Relaxed structures from a DFT study of these cases:
- tetrakis(dimethylamido)zirconium adsorbed on a full inhibitor layer of (dimethylamino)trimethylsilane (bound by SiMe3(NMe2) → SiC5H14N* + ½ H2; 2.0 per nm²) on bare W(110)
- the reaction Zr(NMe2)4 → C8H23N4Zr* + H* (by C-H scission; Zr(NMe2)4 = tetrakis(dimethylamido)zirconium) at a full inhibitor layer of (dimethylamino)trimethylsilane (bound by SiMe3(NMe2) → SiC5H14N* + ½ H2; 2.0 per nm²) on bare W(110)
- the reaction Zr(NMe2)4 → Zr(NMe2)3* + NMe2* (Zr(NMe2)4 = tetrakis(dimethylamido)zirconium) at a full inhibitor layer of (dimethylamino)trimethylsilane (bound by SiMe3(NMe2) → SiC5H14N* + ½ H2; 2.0 per nm²) on bare W(110)
- the reaction [C5H14NSi]* + Zr(NMe2)4 → NMe2* + [C5H14NSi]Zr(NMe2)3* (Zr(NMe2)4 = tetrakis(dimethylamido)zirconium) at a full inhibitor layer of (dimethylamino)trimethylsilane (bound by SiMe3(NMe2) → SiC5H14N* + ½ H2; 2.0 per nm²) on bare W(110)
- tetrakis(dimethylamido)zirconium adsorbed on a full inhibitor layer of (dimethylamino)trimethylsilane (bound by SiMe3(NMe2) → SiC5H14N* + ½ H2; 2.0 per nm²), less one molecule per cell, on bare W(110)
- the reaction Zr(NMe2)4 → C8H23N4Zr* + H* (by C-H scission; Zr(NMe2)4 = tetrakis(dimethylamido)zirconium) at a full inhibitor layer of (dimethylamino)trimethylsilane (bound by SiMe3(NMe2) → SiC5H14N* + ½ H2; 2.0 per nm²), less one molecule per cell, on bare W(110)

They can include metastable forms and reference structures, such as a clean host or a free molecule. Learned potentials proposed many of the starting structures, and made any amorphous part.

A slab (C18H52N6Si2W84Zr), relaxed in r2SCAN+rVV10 with the first 42 atoms held:
163
Lattice="12.9382 0 0 -5.9863 11.47 0 0 0 27.5" pbc="T T F"
W 3.862 0.273 6
W 11.586 0.819 6
W 6.373 1.365 6
W 1.159 1.912 6
W 8.883 2.458 6
W 3.669 3.004 6
W -1.545 3.55 6
W 6.179 4.096 6
W 0.965 4.643 6
W 8.69 5.189 6
W 3.476 5.735 6
W -1.738 6.281 6
W 5.986 6.827 6
W 0.772 7.374 6
W 8.497 7.92 6
W 3.283 8.466 6
W -1.931 9.012 6
W 5.793 9.558 6
W 0.579 10.104 6
W -4.635 10.651 6
W 3.09 11.197 6
W 0 0 8.235
W 7.724 0.546 8.235
W 2.51 1.092 8.235
W 10.235 1.639 8.235
W 5.021 2.185 8.235
W -0.193 2.731 8.235
W 7.531 3.277 8.235
W 2.317 3.823 8.235
W 10.042 4.37 8.235
W 4.828 4.916 8.235
W -0.386 5.462 8.235
W 7.338 6.008 8.235
W 2.124 6.554 8.235
W -3.09 7.101 8.235
W 4.635 7.647 8.235
W -0.579 8.193 8.235
W 7.145 8.739 8.235
W 1.931 9.285 8.235
W -3.283 9.832 8.235
W 4.441 10.378 8.235
W -0.772 10.924 8.235
W 5.796 9.549 10.433
W 3.864 0.254 10.471
W 11.594 0.835 10.48
W 6.363 1.379 10.45
W 1.172 1.93 10.493
W 8.887 2.468 10.476
W 3.657 2.988 10.476
W -1.536 3.555 10.473
W 6.191 4.116 10.468
W 0.949 4.618 10.496
W 8.69 5.193 10.484
W 3.462 5.714 10.474
W -1.742 6.267 10.475
W 5.979 6.831 10.461
W 0.783 7.378 10.483
W 8.5 7.92 10.479
W 3.276 8.468 10.479
W -1.932 9.008 10.459
W 0.586 10.105 10.489
W -4.628 10.66 10.466
W 3.073 11.187 10.463
W -0.015 0.035 12.585
W 10.238 1.662 12.589
W 5.081 2.166 12.588
W 7.556 3.274 12.649
W 4.84 4.937 12.577
W -0.392 5.449 12.619
W 2.127 6.551 12.612
W -3.097 7.118 12.617
W 4.597 7.664 12.606
W -0.59 8.196 12.609
W 7.112 8.774 12.578
W 4.422 10.359 12.612
W -0.731 10.912 12.597
W 7.756 0.514 12.652
W 2.568 1.054 12.696
W 9.998 4.394 12.715
W 7.314 6.066 12.734
W -3.324 9.849 12.702
W -0.198 2.718 12.835
W 2.379 3.777 12.825
W 1.889 9.226 12.824
C 9.348 0.293 14.265
H 4.193 10.938 14.468
C 8.935 3.855 14.64
H 9.895 1.187 14.658
H 7.84 3.521 14.693
N -3.47 11.106 14.67
H 4.887 3.364 14.801
H 7.414 10.554 14.914
N 2.816 3.826 15.003
H -1.384 11.228 14.979
N -0.297 2.682 15.149
N 7.278 6.186 15.148
H -2.726 7.431 15.052
H 7.981 8.156 15.107
Zr 1.745 1.948 15.237
H 9.415 3.052 15.211
H -0.113 4.782 15.188
H 5.22 5.78 15.169
N 2.006 9.4 15.25
H 11.834 0.733 15.315
H 6.227 8.005 15.292
H 6.182 0.932 15.426
H 1.687 5.545 15.429
H 2.95 7.53 15.359
H 3.978 2.072 15.481
C 4.038 3.181 15.485
H 4.057 8.887 15.481
H -0.092 9.5 15.454
C -4.616 10.701 15.513
C -2.271 10.838 15.49
H 6.252 4.413 15.633
C 7.192 7.584 15.594
H 0.586 7.879 15.591
H -2.153 9.759 15.636
H -1.675 4.155 15.709
Si 8.802 5.385 15.698
C 6.123 5.486 15.725
Si 2.338 11.134 15.691
C -0.598 3.981 15.751
C 3.076 8.523 15.79
C 11.864 1.667 15.876
C 2.501 4.969 15.867
H 3.365 5.632 15.944
C -2.835 6.722 15.888
C 0.74 8.929 15.856
H 10.836 2.014 16.035
H -4.393 9.76 16.023
H -1.845 6.298 16.054
C 6.856 0.673 16.24
H -4.809 11.409 16.349
H 4.283 3.486 16.504
H -2.333 11.307 16.478
H 7.265 1.606 16.643
H 7.287 7.667 16.689
H -0.279 4.053 16.801
H 5.993 5.74 16.786
H -3.101 7.309 16.776
H -0.676 1.464 16.878
H 2.227 4.639 16.878
H 3.027 8.465 16.885
H 6.313 0.175 17.049
H 0.766 9.022 16.953
H 4.41 10.684 17.078
C 3.421 11.118 17.236
N 2.21 1.925 17.393
H 4.279 1.437 17.451
C 8.57 4.796 17.479
H 9.546 0.679 17.575
H 7.838 3.991 17.573
H 9.529 4.408 17.838
H 0.284 2.586 17.99
C 3.436 1.636 18.11
H 2.944 10.576 18.058
H 8.279 5.601 18.16
C 1.223 2.233 18.41
H 3.324 0.758 18.772
H 3.731 2.475 18.766
H 0.991 1.363 19.052
H 1.581 3.027 19.088

A slab (C18H52N6Si2W84Zr), relaxed in r2SCAN+rVV10 with the first 42 atoms held:
163
Lattice="12.9382 0 0 -5.9863 11.47 0 0 0 27.5" pbc="T T F"
W 3.862 0.273 6
W 11.586 0.819 6
W 6.373 1.365 6
W 1.159 1.912 6
W 8.883 2.458 6
W 3.669 3.004 6
W -1.545 3.55 6
W 6.179 4.096 6
W 0.965 4.643 6
W 8.69 5.189 6
W 3.476 5.735 6
W -1.738 6.281 6
W 5.986 6.827 6
W 0.772 7.374 6
W 8.497 7.92 6
W 3.283 8.466 6
W -1.931 9.012 6
W 5.793 9.558 6
W 0.579 10.104 6
W -4.635 10.651 6
W 3.09 11.197 6
W 0 0 8.235
W 7.724 0.546 8.235
W 2.51 1.092 8.235
W 10.235 1.639 8.235
W 5.021 2.185 8.235
W -0.193 2.731 8.235
W 7.531 3.277 8.235
W 2.317 3.823 8.235
W 10.042 4.37 8.235
W 4.828 4.916 8.235
W -0.386 5.462 8.235
W 7.338 6.008 8.235
W 2.124 6.554 8.235
W -3.09 7.101 8.235
W 4.635 7.647 8.235
W -0.579 8.193 8.235
W 7.145 8.739 8.235
W 1.931 9.285 8.235
W -3.283 9.832 8.235
W 4.441 10.378 8.235
W -0.772 10.924 8.235
W 6.364 1.38 10.449
W 5.794 9.549 10.433
W 3.865 0.255 10.468
W 11.594 0.833 10.482
W 1.17 1.929 10.491
W 8.886 2.468 10.475
W 3.658 2.989 10.474
W -1.535 3.553 10.475
W 6.19 4.117 10.469
W 0.95 4.617 10.497
W 8.689 5.193 10.485
W 3.462 5.715 10.476
W -1.742 6.267 10.475
W 5.978 6.83 10.462
W 0.784 7.377 10.487
W 8.5 7.919 10.477
W 3.276 8.468 10.482
W -1.93 9.007 10.458
W 0.588 10.105 10.489
W -4.63 10.659 10.463
W 3.073 11.187 10.465
W -0.019 0.039 12.594
W 10.233 1.661 12.592
W 5.078 2.168 12.588
W 4.839 4.931 12.579
W -0.392 5.453 12.619
W 2.13 6.549 12.617
W -3.097 7.118 12.615
W 4.597 7.662 12.608
W -0.589 8.196 12.612
W 7.111 8.776 12.573
W 4.42 10.36 12.616
W -0.729 10.913 12.592
W 7.756 0.521 12.652
W 2.567 1.049 12.679
W 7.55 3.278 12.651
W 9.992 4.394 12.71
W 7.309 6.07 12.737
W -3.316 9.841 12.689
W -0.212 2.717 12.834
W 2.37 3.762 12.825
W 1.886 9.229 12.831
C 9.356 0.305 14.271
H 4.179 10.934 14.48
C 8.92 3.878 14.636
N -3.469 11.116 14.625
H 9.924 1.188 14.66
H 7.816 3.579 14.69
H 7.448 10.457 14.785
H 4.839 3.423 14.929
H -1.383 11.216 14.902
H -2.73 7.478 15.032
N 2.747 3.815 15.068
H -0.069 4.86 15.132
H 7.995 8.181 15.108
Zr 1.659 1.938 15.209
N -0.342 2.765 15.151
H 9.378 3.066 15.21
H 5.238 5.814 15.223
N 7.29 6.211 15.164
H 3.365 5.791 15.341
H 6.239 8.031 15.296
N 1.984 9.45 15.271
H 6.159 0.986 15.386
H 1.636 5.565 15.447
H 2.91 7.584 15.447
C -4.641 10.727 15.432
H 3.934 2.08 15.499
H -1.697 4.309 15.51
H 4.033 8.931 15.507
H -0.117 9.539 15.455
C -2.277 10.967 15.483
H 11.844 0.821 15.555
C 3.973 3.18 15.567
C 7.206 7.613 15.599
H 0.57 7.926 15.62
C -0.64 4.095 15.668
H 6.261 4.44 15.669
C 2.592 5.116 15.712
Si 8.82 5.414 15.694
Si 2.314 11.188 15.693
C 6.143 5.515 15.762
C 3.051 8.588 15.837
H -2.195 9.935 15.843
C -2.83 6.769 15.87
C 0.715 8.98 15.872
C 11.811 1.829 15.972
H 10.762 2.142 16.021
H -1.833 6.368 16.049
H -4.401 9.862 16.057
H 1.003 0.015 16.171
C 6.829 0.743 16.207
H 3.699 0.166 16.353
H 7.24 1.685 16.587
H 4.165 3.435 16.616
H -0.431 4.183 16.746
H 7.303 7.704 16.693
H 2.681 5.055 16.804
H 6.033 5.77 16.826
H -3.115 7.358 16.753
H 3.009 8.569 16.933
H 6.28 0.27 17.026
H -0.752 1.809 17.005
H 0.731 9.087 16.968
H 4.36 10.752 17.124
C 3.374 11.201 17.254
N 1.849 1.707 17.383
H 1.365 3.756 17.521
C 8.619 4.825 17.479
H 9.506 0.77 17.564
H 7.891 4.017 17.582
H 9.584 4.44 17.824
H -3.726 11.149 17.848
H 2.878 10.69 18.085
C 1.659 2.919 18.153
H 8.335 5.629 18.164
C 2.153 0.653 18.326
H 2.572 3.222 18.697
H 3.091 0.849 18.875
H 0.871 2.797 18.917
H 1.365 0.557 19.092

A slab (C18H52N6Si2W84Zr), relaxed in r2SCAN+rVV10 with the first 42 atoms held:
163
Lattice="12.9382 0 0 -5.9863 11.47 0 0 0 27.5" pbc="T T F"
W 3.862 0.273 6
W 11.586 0.819 6
W 6.373 1.365 6
W 1.159 1.912 6
W 8.883 2.458 6
W 3.669 3.004 6
W -1.545 3.55 6
W 6.179 4.096 6
W 0.965 4.643 6
W 8.69 5.189 6
W 3.476 5.735 6
W -1.738 6.281 6
W 5.986 6.827 6
W 0.772 7.374 6
W 8.497 7.92 6
W 3.283 8.466 6
W -1.931 9.012 6
W 5.793 9.558 6
W 0.579 10.104 6
W -4.635 10.651 6
W 3.09 11.197 6
W 0 0 8.235
W 7.724 0.546 8.235
W 2.51 1.092 8.235
W 10.235 1.639 8.235
W 5.021 2.185 8.235
W -0.193 2.731 8.235
W 7.531 3.277 8.235
W 2.317 3.823 8.235
W 10.042 4.37 8.235
W 4.828 4.916 8.235
W -0.386 5.462 8.235
W 7.338 6.008 8.235
W 2.124 6.554 8.235
W -3.09 7.101 8.235
W 4.635 7.647 8.235
W -0.579 8.193 8.235
W 7.145 8.739 8.235
W 1.931 9.285 8.235
W -3.283 9.832 8.235
W 4.441 10.378 8.235
W -0.772 10.924 8.235
W 5.795 9.547 10.433
W 3.865 0.249 10.473
W 11.596 0.833 10.485
W 6.361 1.373 10.457
W 1.171 1.932 10.483
W 8.883 2.466 10.478
W 3.662 2.993 10.469
W -1.536 3.549 10.471
W 6.19 4.119 10.467
W 0.951 4.618 10.491
W 8.688 5.19 10.483
W 3.461 5.722 10.472
W -1.747 6.257 10.464
W 5.979 6.834 10.464
W 0.778 7.376 10.486
W 8.5 7.922 10.482
W 3.277 8.473 10.482
W -1.926 9.008 10.46
W 0.598 10.108 10.492
W -4.635 10.656 10.46
W 3.073 11.192 10.467
W 12.918 0.029 12.581
W 10.244 1.664 12.594
W 5.067 2.181 12.585
W 4.841 4.945 12.58
W -0.391 5.436 12.617
W 2.129 6.547 12.616
W -3.09 7.087 12.615
W 4.588 7.673 12.611
W -0.575 8.121 12.585
W 7.099 8.766 12.587
W 4.423 10.37 12.62
W 7.762 0.532 12.671
W 2.553 1.077 12.658
W 7.554 3.28 12.656
W 9.994 4.386 12.715
W 7.302 6.063 12.735
W -3.288 9.824 12.722
W -0.781 10.971 12.664
W -0.202 2.713 12.835
W 2.376 3.789 12.813
W 1.911 9.227 12.823
H 0.168 9.5 13.649
C 9.367 0.321 14.287
C -2.162 10.494 14.539
H 4.201 10.952 14.477
N -3.452 11.13 14.504
C 8.94 3.863 14.647
H 9.948 1.208 14.657
H 7.848 3.521 14.703
H -1.311 11.229 14.682
H 4.89 3.35 14.86
N 2.816 3.815 15.019
H -2.809 7.489 14.989
H -0.136 4.866 15.14
N 7.268 6.186 15.147
H 7.915 8.18 15.09
H -5.388 10.456 15.061
Zr 1.707 1.973 15.177
N -0.3 2.763 15.16
H 9.426 3.068 15.223
H 5.219 5.745 15.179
H 6.17 7.972 15.313
H -2.069 9.701 15.286
H 1.703 5.548 15.424
H 3.055 7.589 15.402
N 2.077 9.447 15.351
H 6.146 0.83 15.507
H 11.993 0.774 15.52
H 3.957 2.038 15.464
C 4.024 3.144 15.513
H 4.143 8.966 15.456
C -4.414 10.65 15.526
H 6.271 4.395 15.643
C 7.154 7.583 15.592
C -0.617 4.072 15.719
H -1.696 4.233 15.673
Si 8.807 5.408 15.684
C 6.127 5.467 15.731
H 0.645 7.936 15.702
C -2.854 6.775 15.829
C 3.188 8.587 15.823
H 0.004 9.58 15.78
Si 2.396 11.184 15.752
C 2.515 4.972 15.867
H 3.383 5.631 15.93
C 11.927 1.766 15.976
H -1.843 6.387 15.951
C 0.858 8.956 16.032
H -4.045 9.722 15.967
H 10.865 2.022 16.062
C 6.889 0.694 16.29
H -4.539 11.352 16.369
H 7.259 1.69 16.561
H 4.239 3.402 16.554
H -3.103 7.357 16.726
H 7.272 7.672 16.684
H -0.302 4.169 16.769
H 5.997 5.723 16.793
H 2.242 4.668 16.887
H 3.206 8.53 16.919
H 3.675 0.39 16.957
H -0.619 1.727 17.002
H 0.993 8.962 17.124
H 4.495 10.813 17.114
H 6.432 0.258 17.183
N 2.113 1.771 17.305
C 3.495 11.216 17.284
C 8.602 4.851 17.479
H 9.59 0.779 17.625
H 7.897 4.024 17.592
C 3.214 0.958 17.772
H 9.573 4.503 17.847
H 0.722 3.127 18.113
H 8.285 5.662 18.141
H 3.043 10.655 18.108
H 4.016 1.559 18.236
C 1.546 2.482 18.423
H 2.891 0.224 18.531
H 2.288 3.126 18.929
H 1.153 1.798 19.196
